Relaxed structures: Co(0001) on KCl(001) (rock salt structure)

The metal film is strained to fit the substrate, and the learned potential PET-MAD placed it. DFT then relaxed the substrate's upper half and the film's two nearest planes, with the rest of the film rigid.

The substrate's slab alone (12 Cl and 12 K atoms), relaxed in r2SCAN+rVV10:
24
Lattice="8.8178 0 0 0 8.8178 0 0 0 26.3368" pbc="T T F"
Cl 0 0 5.5
Cl 4.409 0 5.5
K 2.206 2.204 5.518
K 6.615 2.204 5.518
Cl 0 4.409 5.5
Cl 4.409 4.409 5.5
K 2.206 6.613 5.518
K 6.615 6.613 5.518
K 0 0 8.635
K 4.409 0 8.635
Cl 2.205 2.204 8.635
Cl 6.613 2.204 8.635
K 0 4.409 8.635
K 4.409 4.409 8.635
Cl 2.205 6.613 8.635
Cl 6.613 6.613 8.635
K 2.204 2.204 11.749
K 6.613 2.204 11.749
K 2.204 6.613 11.749
K 6.613 6.613 11.749
Cl 0 0 11.773
Cl 4.409 0 11.773
Cl 0 4.409 11.773
Cl 4.409 4.409 11.773

The strained film alone (60 Co atoms), relaxed in r2SCAN+rVV10:
60
Lattice="8.8178 0 0 0 8.8178 0 0 0 26.3368" pbc="T T F"
Co 5.458 0.344 14.022
Co 3.107 0.932 14.022
Co 0.755 1.52 14.022
Co 7.222 2.108 14.023
Co 4.87 2.696 14.023
Co 2.519 3.284 14.022
Co 0.168 3.871 14.022
Co 6.634 4.459 14.022
Co 4.282 5.047 14.022
Co 1.931 5.635 14.022
Co 8.398 6.223 14.023
Co 6.046 6.811 14.022
Co 3.695 7.399 14.022
Co 1.343 7.986 14.022
Co 7.81 8.574 14.022
Co 1.756 0.518 15.957
Co 8.223 1.106 15.957
Co 5.871 1.694 15.957
Co 3.52 2.282 15.957
Co 1.168 2.869 15.957
Co 7.635 3.457 15.957
Co 5.283 4.045 15.957
Co 2.932 4.633 15.957
Co 0.581 5.221 15.957
Co 7.047 5.809 15.957
Co 4.696 6.397 15.957
Co 2.344 6.984 15.957
Co 8.81 7.572 15.957
Co 6.459 8.16 15.957
Co 4.108 8.748 15.957
Co 5.456 0.342 18.01
Co 3.105 0.93 18.01
Co 0.753 1.518 18.01
Co 7.22 2.105 18.01
Co 4.868 2.693 18.01
Co 2.517 3.281 18.01
Co 0.165 3.869 18.01
Co 6.632 4.457 18.01
Co 4.28 5.045 18.01
Co 1.929 5.633 18.01
Co 8.395 6.22 18.01
Co 6.044 6.808 18.01
Co 3.693 7.396 18.01
Co 1.341 7.984 18.01
Co 7.808 8.572 18.01
Co 1.733 0.538 20.014
Co 8.199 1.126 20.014
Co 5.848 1.713 20.014
Co 3.497 2.301 20.014
Co 1.145 2.889 20.014
Co 7.612 3.477 20.014
Co 5.26 4.065 20.014
Co 2.909 4.653 20.014
Co 0.557 5.241 20.014
Co 7.024 5.828 20.014
Co 4.672 6.416 20.014
Co 2.321 7.004 20.014
Co 8.787 7.592 20.014
Co 6.436 8.18 20.014
Co 4.084 8.768 20.014
